Relaxed surfaces of Na3YF6 (P21/c)

Miller indices refer to the conventional cell with roughly a = 5.6 Å, b = 5.9 Å, c = 9.8 Å, beta = 123.0°. A slab's termination, or an adsorbate's site, needn't be the most stable one. Unless it was free, the lattice is the bulk crystal's, which may come from another functional.

A (11-1) slab (36 F, 18 Na and 6 Y atoms), relaxed in r2SCAN+rVV10 with the first 26 atoms held:
60
Lattice="8.1645 0 0 -0.2276 8.2571 0 0 0 27.5099" pbc="T T F"
Na 5.817 2.27 11.553
F 0.417 4.939 11.625
F 3.569 0.51 11.703
F 0.42 7.864 11.728
F 3.572 3.435 11.806
Na 6.337 6.103 11.879
Na 2.107 6.412 12.023
F 4.248 6.205 12.825
F 6.125 3.777 13.188
F 6.311 0.857 13.268
F 1.003 2.097 13.525
Y 0.135 0.116 13.755
Na 4.217 0.116 13.755
Na 0.021 4.245 13.755
Y 4.103 4.245 13.755
F 7.203 6.393 13.985
F 1.894 7.633 14.242
F 2.081 4.713 14.322
F 3.958 2.284 14.685
Na 6.099 2.077 15.487
Na 1.869 2.386 15.631
F 4.634 5.055 15.704
F 7.786 0.626 15.782
F 4.637 7.98 15.807
F 7.789 3.551 15.885
Na 2.389 6.219 15.957
F 7.012 4.068 7.773
F 4.195 7.129 7.787
Na 2.086 6.293 8.111
Na 6.054 6.033 8.168
F 1.924 4.089 8.824
F 0.018 6.288 8.857
F 2.132 0.328 9.015
F 4.823 2.013 9.566
Y -0.084 4.187 9.583
Na 0.055 0.094 9.687
Na 3.941 4.086 9.747
Y 3.923 8.245 9.656
F 3.181 6.229 10.117
F 5.948 7.6 10.105
F 6.034 4.66 10.249
F 8.023 2.205 10.49
Na 1.907 1.954 11.506
Na 6.298 6.536 16.004
F 0.183 6.285 17.02
F 2.172 3.829 17.261
F 2.258 0.89 17.405
F 5.025 2.26 17.393
Na 0.214 0.139 17.823
Na 4.265 4.403 17.763
Y 4.283 0.244 17.854
Y 0.126 4.302 17.926
F 3.382 6.476 17.944
F 6.074 8.161 18.494
F 0.024 2.202 18.653
F 6.282 4.4 18.686
Na 2.152 2.457 19.342
Na 6.119 2.197 19.399
F 4.011 1.36 19.723
F 1.194 4.422 19.737

A (011) slab (36 F, 18 Na and 6 Y atoms), relaxed in r2SCAN+rVV10 with the first 22 atoms held:
60
Lattice="5.6772 0 0 -0.3273 10.1268 0 0 0 29.6467" pbc="T T F"
Na 3.002 1.736 12.432
Na 0 6.799 12.432
F 4.794 3.035 12.958
F 3.567 9.826 13.262
Na 3.027 4.797 13.441
F 1.015 8.259 13.706
F 3.886 6.869 13.832
Na 0.352 0.126 13.992
F 0.892 5.346 14.083
F 1.987 2.459 14.23
Y 0.164 3.436 14.823
Y 2.839 8.499 14.823
F 4.018 4.412 15.417
F 5.112 1.525 15.564
Na -0.025 6.746 15.655
F 2.119 0.002 15.814
F 4.662 8.739 15.941
Na 2.978 2.074 16.206
F 2.11 7.172 16.385
F 1.211 3.836 16.689
Na 0.327 0.072 17.214
Na 3.002 5.136 17.214
Na 2.932 8.32 7.934
F 4.17 10.037 8.166
F 3.728 6.467 8.513
Na 3.031 1.563 8.716
F 1.011 4.891 8.986
F 1.196 8.853 9.071
F 3.943 3.393 9.257
F 0.984 1.816 9.399
Na 0.037 6.765 9.496
Y 0.033 0.018 10.02
Y 2.873 5.09 9.979
F 3.79 0.749 10.642
Na 0.059 3.471 10.688
F 4.643 8.242 10.775
F 1.807 6.754 11.006
F 4.664 5.392 11.164
Na 2.555 8.816 11.485
F 2.128 3.817 11.593
F 1.173 0.287 11.851
F 4.769 6.483 17.738
F 3.839 2.997 18.034
Na 2.984 8.17 18.344
F 1.366 1.484 18.542
Na 0.279 3.408 18.636
F 4.233 0.135 18.772
F 1.987 6.005 18.918
F 0.84 8.693 18.987
Y 0.108 6.756 19.626
Y 3.155 1.794 19.754
F 4.853 4.803 20.025
Na 0.298 0.12 20.312
F 3.992 7.635 20.389
F 2.131 3.554 20.545
F 5.04 2.097 20.802
Na 2.956 5.627 20.832
F 2.21 0.612 21.214
F 0.928 6.115 21.562
Na 0.326 3.887 21.662

A (11-3) slab (48 F, 24 Na and 8 Y atoms), relaxed in r2SCAN+rVV10 with the first 32 atoms held:
80
Lattice="8.1645 0 0 0.0414 11.773 0 0 0 27.9391" pbc="T T F"
F 7.789 6.862 11.695
Na 1.869 5.846 12.319
Na 6.099 5.524 12.43
Y 0.135 2.909 12.539
Na 4.217 2.909 12.539
F 2.178 8.065 12.455
Y 0.155 8.796 12.539
Na 4.237 8.796 12.539
Na 2.334 0.295 12.649
F 6.297 9.527 12.624
Na 6.606 11.745 12.759
F 4.475 0.702 13.371
F 2.122 2.713 13.404
F 0.686 10.73 13.383
F 7.786 4.681 13.648
F 5.22 7.088 13.862
F 7.43 1.641 14.077
F 4.865 4.047 14.292
F 2.364 6.016 14.535
F 8.175 8.027 14.568
F 3.841 9.771 14.556
Na 6.086 8.756 15.18
Na 2.152 8.433 15.29
F 6.394 10.975 15.315
Na 0.269 5.819 15.4
Y 4.351 5.819 15.4
Na 0.29 11.705 15.4
Y 4.372 11.705 15.4
F 2.308 0.663 15.484
Na 6.551 3.205 15.509
Na 2.617 2.882 15.62
F 4.862 1.867 16.244
F 5.324 1.127 8.368
F 6.02 6.911 8.626
F 4.149 9.674 8.743
F 3.769 3.99 8.843
F 2.091 0.446 8.903
Na 2.149 2.658 9.63
Y 4.376 5.892 9.631
F 2.259 6.56 9.552
Y 4.147 11.648 9.558
Na 5.517 2.815 9.693
Na 8.103 5.951 9.687
Na 6.117 8.913 9.672
Na 0.172 11.52 9.758
Na 2.552 8.713 10.077
F 6.224 4.843 10.222
F 0.323 9.36 10.398
F 6.164 11.161 10.382
F 3.754 1.684 10.771
F 4.577 7.722 10.757
F 0.953 4.145 10.924
F 0.681 1.186 11.333
F 3.217 10.547 11.252
F 3.923 5.074 11.63
F 6.324 2.615 11.76
F 6.327 6.113 16.179
F 0.563 3.654 16.309
F 3.805 7.542 16.606
F 1.31 9.954 16.687
F 3.533 4.584 17.015
F 8.074 1.006 17.182
F 0.732 7.044 17.168
F 4.204 11.141 17.541
F 6.528 9.34 17.557
F 6.427 3.886 17.717
Na 1.934 0.016 17.862
Na 7.133 5.913 18.246
Na 4.355 8.981 18.182
Y 0.11 2.836 18.308
Na 4.548 2.777 18.252
Na 2.337 6.07 18.309
Na 6.575 11.589 18.267
F 2.227 2.168 18.387
Y 0.38 8.854 18.381
F 2.395 8.282 19.036
F 0.716 4.738 19.096
F 0.378 10.827 19.196
F 6.63 1.817 19.314
F 7.326 7.601 19.571

A (11-3) slab (72 F, 36 Na and 12 Y atoms), relaxed in r2SCAN+rVV10 with the first 34 atoms held:
120
Lattice="8.1645 0 0 0.0414 11.773 0 0 0 33.6599" pbc="T T F"
F 8.175 8.027 14.568
F 3.841 9.771 14.556
Na 6.086 8.756 15.18
Na 2.152 8.433 15.29
F 6.394 10.975 15.315
Na 0.269 5.819 15.4
Y 4.351 5.819 15.4
Na 0.29 11.705 15.4
Y 4.372 11.705 15.4
F 2.308 0.663 15.484
Na 6.551 3.205 15.509
Na 2.617 2.882 15.62
F 4.862 1.867 16.244
F 0.528 3.611 16.231
F 6.339 5.622 16.264
F 3.838 7.591 16.508
F 1.272 9.997 16.722
F 3.483 4.55 16.938
F 0.917 6.957 17.152
F 8.016 0.907 17.416
F 6.581 8.925 17.396
F 4.227 10.936 17.429
Na 2.138 11.665 18.04
F 2.405 2.111 18.175
Na 6.368 11.343 18.15
Y 0.383 2.842 18.26
Na 4.465 2.842 18.26
F 6.525 3.572 18.345
Y 0.404 8.728 18.26
Na 4.486 8.728 18.26
Na 2.603 6.114 18.37
Na 6.834 5.791 18.48
F 0.914 4.776 19.104
F 4.744 6.52 19.091
F 5.442 1.038 8.356
F 6.117 6.81 8.688
F 2.173 0.351 8.848
F 4.219 9.546 8.782
F 3.841 3.936 8.883
Y 4.216 11.565 9.504
Na 2.188 2.591 9.683
Na 5.585 2.731 9.693
Y 4.453 5.827 9.689
Na 8.144 5.885 9.739
F 2.355 6.524 9.659
Na 6.195 8.825 9.69
Na 0.222 11.504 9.738
Na 2.605 8.672 10.16
F 6.28 4.745 10.336
F 0.355 9.345 10.39
F 6.211 11.062 10.382
F 3.832 1.589 10.747
F 0.999 4.161 10.924
F 4.728 7.618 10.904
F 0.806 1.296 11.161
F 3.312 10.528 11.239
F 6.388 2.291 11.721
F 3.982 5.006 11.661
F 7.866 6.902 11.692
Na 1.99 5.869 12.227
Na 6.087 5.727 12.444
Na 2.412 0.371 12.517
Na 4.293 2.847 12.544
Y 0.143 2.891 12.509
F 2.187 8.118 12.471
Y 0.152 8.853 12.544
Na 6.469 0.08 12.622
Na 4.263 8.885 12.622
F 6.324 9.569 12.8
F 0.702 10.843 13.202
F 2.145 2.673 13.323
F 4.463 0.715 13.397
F 7.693 4.648 13.587
F 5.203 7.128 13.906
F 7.556 1.646 14.118
F 4.859 4.048 14.284
F 2.369 5.996 14.503
F 2.386 8.551 19.157
F 8.061 10.499 19.376
F 5.322 1.128 19.541
F 7.716 7.419 19.753
F 5.227 9.9 20.073
F 2.568 0.101 20.337
F 0.25 2.059 20.262
F 4.053 3.704 20.458
F 6.595 4.978 20.86
Na 6.409 2.694 21.038
Na 0.492 5.663 21.038
Na 2.301 2.403 21.143
Y 4.603 5.694 21.116
Na 0.461 11.7 21.116
F 2.568 6.429 21.189
Na 6.832 8.82 21.216
Y 4.612 11.657 21.151
Na 2.765 8.678 21.433
F 6.49 0.483 21.939
F 5.054 7.645 21.968
F 0.773 9.541 21.999
F 1.443 4.019 22.421
F 3.908 1.479 22.499
F 3.756 10.386 22.736
F 0.027 6.93 22.755
F 0.882 1.185 22.913
F 6.708 3.485 23.278
F 4.4 5.202 23.27
F 6.64 9.802 23.324
Na 2.15 5.875 23.5
Na 4.533 3.043 23.922
Na 4.775 8.662 23.921
Na 7.293 0.044 23.967
Na 2.525 0.183 23.977
Na 6.725 5.722 23.97
F 2.4 8.023 24.001
Y 0.302 8.72 23.971
Y 0.539 2.982 24.156
F 2.541 2.423 24.812
F 0.914 10.611 24.776
F 0.536 5.001 24.878
F 6.802 7.737 24.971
F 7.436 1.736 25.304

A (001) slab (24 F, 12 Na and 4 Y atoms), relaxed in r2SCAN+rVV10:
40
Lattice="5.6772 0 0 0 5.8675 0 0 0 31.6529" pbc="T T F"
F 3.942 2.572 7.611
Na 0.217 3.387 7.903
F 1.87 4.522 8.831
F 1.146 1.878 9.2
Y 3.062 2.816 9.523
F 4.82 4.056 9.929
Na 0.387 5.845 9.871
F 4.214 1.216 10.467
Na 0.235 2.652 11.445
F 2.386 3.441 11.529
F 1.219 0.561 11.844
Na 3.327 5.485 11.83
F 5.071 4.156 12.912
F 4.235 0.981 13.375
Na 3.281 2.918 13.702
Y 0.428 0.012 13.803
F 2.201 4.743 14.251
F 1.519 1.732 14.544
Na 3.243 0.354 15.645
F 5.388 5.35 15.778
F 4.273 2.416 15.875
Na 0.741 3.288 16.008
F 2.465 4.666 17.109
F 1.783 1.809 17.402
Y 3.557 2.945 17.849
Na 0.703 5.852 17.951
F 5.426 3.915 18.278
F 4.591 1.223 18.74
Na 0.658 2.551 19.823
F 2.765 3.495 19.809
F 1.598 0.508 20.124
Na 3.75 5.585 20.208
F 5.448 4.15 21.186
F 4.842 1.122 21.723
Na 3.598 2.911 21.781
Y 0.922 5.75 22.13
F 2.838 4.811 22.453
F 2.114 1.588 22.822
Na 3.767 0.453 23.75
F 0.042 5.506 24.042

A (111) slab (48 F, 24 Na and 8 Y atoms), relaxed in r2SCAN+rVV10 with the first 34 atoms held:
80
Lattice="8.1645 0 0 -0.4967 11.4423 0 0 0 28.0178" pbc="T T F"
F 7.678 6.648 11.792
F 1.681 8.762 11.806
Na 1.655 5.931 12.207
F 1.894 2.098 12.351
Y -0.093 2.965 12.537
Na 3.989 2.965 12.537
Na 5.589 6.045 12.528
Y -0.341 8.686 12.537
Na 3.741 8.686 12.537
Na 1.892 11.327 12.546
F 6.084 3.832 12.724
Na 5.827 11.441 12.868
F 5.801 8.61 13.269
F -0.197 10.724 13.283
F 3.344 6.681 13.536
F 4.637 1.226 13.696
F 0.776 4.518 13.788
F 2.758 10.029 14.23
F 7.558 1.878 14.322
F 0.19 7.865 14.482
F 3.731 3.822 14.735
F 5.898 5.936 14.749
Na 5.872 3.106 15.15
F 5.615 10.715 15.294
Na 0.041 0.139 15.48
Y 4.124 0.139 15.48
Na 1.641 3.22 15.472
Na -0.207 5.86 15.48
Y 3.875 5.86 15.48
Na 6.109 8.501 15.489
F 2.136 1.006 15.667
Na 1.879 8.615 15.811
F 1.853 5.784 16.212
F 4.02 7.898 16.226
F 3.277 4.293 8.305
F 5.388 7.075 8.398
F 2.377 1.247 8.488
F 3.38 9.578 8.755
F 5.999 0.465 8.924
Y 3.898 0.161 9.494
Y 3.95 5.89 9.462
F 1.814 6.642 9.634
Na 5.342 8.922 9.568
Na 8.123 0.088 9.727
Na 7.74 5.828 9.687
Na 1.513 8.832 9.654
Na 6.137 2.698 9.82
Na 2.287 3.065 9.809
F 5.792 4.835 9.974
F 1.49 11.007 10.423
F 7.337 9.342 10.463
F 4.19 2.026 10.55
F 0.267 3.839 10.56
F 4.55 7.376 10.989
F 3.235 4.726 11.231
F 7.241 1.359 11.331
F 4.2 10.636 11.35
F 4.954 1.745 16.687
F 7.499 3.911 16.668
F 0.299 9.821 16.787
F 7.148 7.17 17.029
F 8.005 1.078 17.467
F 3.267 10.708 17.458
F 2.044 3.54 17.595
F 4.361 5.205 17.555
F 5.906 9.712 18.044
Na 1.743 0.04 18.208
Na 6.058 0.407 18.198
Na 4.073 3.017 18.291
Na 3.958 8.719 18.33
Na 6.356 5.624 18.449
Na 2.021 5.715 18.364
F 1.719 7.905 18.383
Y 0.133 2.943 18.524
Y 7.748 8.657 18.556
F 6.196 2.64 19.094
F 0.154 4.969 19.263
F 1.654 1.857 19.53
F 6.31 7.472 19.62
F 0.257 10.253 19.713

A (100) slab (36 F, 18 Na and 6 Y atoms), relaxed in r2SCAN+rVV10 with the first 22 atoms held:
60
Lattice="5.8675 0 0 0 9.8359 0 0 0 29.592" pbc="T T F"
Na 2.934 1.83 12.414
Na 0 6.748 12.414
F 1.05 0.899 13.02
F 1.884 5.817 13.02
Na 0.338 3.447 13.433
Na 2.596 8.365 13.433
F 4.115 0.223 13.507
F 4.686 5.141 13.507
F 2.43 3.141 14.327
F 0.504 8.059 14.327
Y 0 0.286 14.796
Y 2.934 5.204 14.796
F 5.364 2.349 15.265
F 3.437 7.267 15.265
F 1.752 0.349 16.085
F 1.182 5.267 16.085
Na 3.272 2.043 16.159
Na 5.529 6.961 16.159
F 3.983 4.591 16.572
F 4.818 9.509 16.572
Na 0 3.66 17.178
Na 2.934 8.578 17.178
F 0.93 4.427 8.143
Na 3.069 5.116 8.244
F 4.038 7.14 8.392
F 1.447 8.517 8.508
Na 2.721 1.448 8.719
Na 0.251 6.653 8.715
F 4.022 3.234 8.819
F 0.71 1.5 9.528
Y 0.064 3.504 9.918
F 2.076 6.001 10.003
Y 2.871 8.04 10.013
F 3.662 0.228 10.221
F 5.14 5.467 10.411
Na 5.655 0.27 11.264
F 1.669 3.419 11.39
F 1.23 8.386 11.408
Na 3.311 4.942 11.565
F 4.769 2.842 11.661
F 3.99 7.652 11.813
F 1.056 7.674 17.779
F 1.835 2.649 17.931
Na 0.377 0.548 18.027
F 4.603 2.071 18.202
F 4.164 6.94 18.184
Na 2.721 5.22 18.328
F 2.206 0.023 19.181
F 0.728 5.262 19.371
Y 5.804 7.286 19.579
F 5.01 9.325 19.589
Y 2.998 1.986 19.674
F 3.644 3.99 20.064
F 1.088 2.256 20.773
Na 5.655 4.042 20.873
Na 3.185 8.673 20.877
F 4.381 6.809 21.084
F 1.104 8.186 21.2
Na 0.136 0.374 21.348
F 3.863 1.063 21.449

A (10-2) slab (36 F, 18 Na and 6 Y atoms), relaxed in r2SCAN+rVV10 with the first 22 atoms held:
60
Lattice="5.8675 0 0 0 10.2068 0 0 0 29.0726" pbc="T T F"
Na 0 0 12.241
Na 2.934 5.103 12.241
F 3.437 2.847 12.779
F 5.364 7.951 12.779
F 1.884 0.232 13.328
F 1.05 5.335 13.328
Na 5.529 3.573 13.385
Na 3.272 8.676 13.385
F 4.686 0.444 14.133
F 4.115 5.547 14.133
Y 2.934 1.67 14.536
Y 0 6.773 14.536
F 1.182 2.896 14.939
F 1.752 7.999 14.939
F 3.983 3.108 15.745
Na 2.596 4.871 15.688
F 4.818 8.211 15.745
Na 0.338 9.974 15.688
F 2.43 0.493 16.294
F 0.504 5.596 16.294
Na 0 3.34 16.832
Na 2.934 8.443 16.832
Na 3.1 2.026 8.041
F 4.468 3.905 8.213
F 3.441 9.988 8.267
F 0.993 1.981 8.58
Na 5.52 0.142 8.948
F 1.709 7.095 8.953
Na 3.339 5.57 9.084
F 4.627 7.453 9.448
F 4.257 1.839 9.882
Y 5.79 3.366 9.877
Y 2.882 8.605 9.878
F 1.768 4.461 10.206
F 1.173 9.866 10.384
Na 0.316 6.759 10.922
F 4.779 4.952 10.953
Na 2.563 1.428 11.276
F 3.905 9.82 11.33
F 2.441 7.342 11.635
F 0.496 2.305 11.69
F 5.375 1.102 17.437
F 3.43 6.138 17.383
F 0.971 8.83 17.743
Na 5.497 7.016 17.796
F 1.845 3.491 18.119
Na 3.25 1.684 18.15
F 4.107 8.784 18.689
F 4.702 3.983 18.867
Y 2.857 5.077 19.196
F 1.323 6.604 19.191
Y 5.815 10.045 19.194
F 1.693 0.99 19.625
Na 0.406 2.873 19.988
F 4.643 1.348 20.12
Na 2.586 8.301 20.125
F 3.927 6.462 20.493
F 0.508 8.662 20.806
F 1.534 4.538 20.859
Na 0.166 6.418 21.032

A (010) slab (24 F, 12 Na and 4 Y atoms), relaxed in r2SCAN+rVV10 with the first 16 atoms held:
40
Lattice="5.6772 0 0 -0.3273 8.2537 0 0 0 27.6057" pbc="T T F"
F 3.567 1.986 11.832
Na 5.325 6.343 11.998
Y 2.839 0 12.336
Na 2.675 4.127 12.336
Na 0.025 1.911 12.674
F 1.782 6.268 12.84
F 4.335 7.802 13.386
F 4.466 4.881 13.517
F 1.791 0.754 14.088
F 1.66 3.675 14.22
F 4.785 2.141 14.766
Na 2.699 6.038 14.932
Na 0 0 15.27
Y -0.164 4.127 15.27
Na 2.65 2.216 15.608
F 0.565 6.113 15.773
F 4.632 5.674 8.059
F 1.893 3.948 8.434
F 4.889 2.166 8.961
Na 2.774 5.914 9.185
Y -0.058 4.211 9.271
Na 5.271 8.171 9.385
Na 2.823 2.547 9.856
F 0.733 6.161 10.013
F 3.893 4.551 10.561
F 3.549 7.526 10.557
F 0.953 3.424 11.08
F 1.048 0.488 11.214
F 3.723 4.615 16.392
F 3.628 7.551 16.526
F 1.218 0.424 17.044
F 0.874 3.399 17.048
F 3.735 2.034 17.593
Na -0.179 6.674 17.75
Na 2.596 4.044 18.221
Y 2.944 0.084 18.335
Na 0.099 1.787 18.421
F 1.887 6.293 18.645
F 4.567 8.075 19.172
F 1.957 1.547 19.547
